Relaxed structures from a DFT study of the gas-phase oxidative addition Ru(chd)(CO)2 + Si2H6 → Ru(SiH3)2(chd)(CO)2; chd: 1,3-cyclohexadiene

They can include metastable forms and fragments. Learned potentials proposed many of the starting structures.

A free molecule (8 C, 14 H, 2 O, 1 Ru and 2 Si atoms, singlet), relaxed in ωB97X-D3(BJ):
27
pbc="F F F"
Ru 0.391 -0.076 -0.652
C -0.146 1.767 0.339
H 0.025 2.714 -0.177
C 0.894 1.12 1.083
H 1.878 1.579 1.206
C 0.57 -0.194 1.547
H 1.407 -0.767 1.959
C -0.779 -0.46 2.193
H -0.733 -0.166 3.256
H -0.976 -1.542 2.177
C -1.892 0.3 1.459
H -2.348 1.066 2.111
H -2.711 -0.377 1.172
C -1.346 1.001 0.223
H -2.099 1.382 -0.474
C 0.03 0.363 -2.472
O -0.216 0.633 -3.555
C 1.341 -1.697 -0.86
O 1.925 -2.678 -0.934
Si 2.572 0.777 -1.252
H 3.031 0.358 -2.605
H 3.631 0.342 -0.296
H 2.572 2.269 -1.237
Si -1.437 -1.644 -0.98
H -1.128 -2.627 -2.058
H -2.71 -0.993 -1.403
H -1.748 -2.451 0.231

The reactants' complex (8 C, 14 H, 2 O, 1 Ru and 2 Si atoms, singlet), relaxed in ωB97X-D3(BJ):
27
pbc="F F F"
Ru -0.044 -0.266 -0.824
C 0.596 1.01 0.8
H 1.613 0.942 1.194
C -0.442 0.143 1.266
H -0.253 -0.599 2.046
C -1.678 0.245 0.556
H -2.424 -0.525 0.78
C -2.237 1.62 0.214
H -3.027 1.51 -0.545
H -2.728 2.042 1.108
C -1.122 2.555 -0.289
H -1.048 3.454 0.348
H -1.345 2.919 -1.304
C 0.225 1.848 -0.298
H 1.038 2.402 -0.779
C 1.608 -0.452 -1.755
O 2.603 -0.52 -2.315
C -1.111 0.13 -2.387
O -1.773 0.369 -3.283
Si 0.57 -2.438 0.071
H 0.961 -3.484 -0.915
H -0.683 -1.756 -1.105
H -0.465 -3.054 0.952
Si 2.462 -2.097 1.389
H 2.161 -1.183 2.529
H 3.536 -1.455 0.581
H 3.002 -3.36 1.964
